Relaxed crystal structures

Ti4GaAl5 (P4/m), relaxed in r2SCAN:
{"group": "P4/m", "cell": {"a": 6.279, "c": 3.995}, "sites": [["Ti", "4j", 0.1201, 0.3025, 0], ["Ga", "1b", 0, 0, 0.5], ["Al", "1c", 0.5, 0.5, 0], ["Al", "4k", 0.1907, 0.6007, 0.5]]}
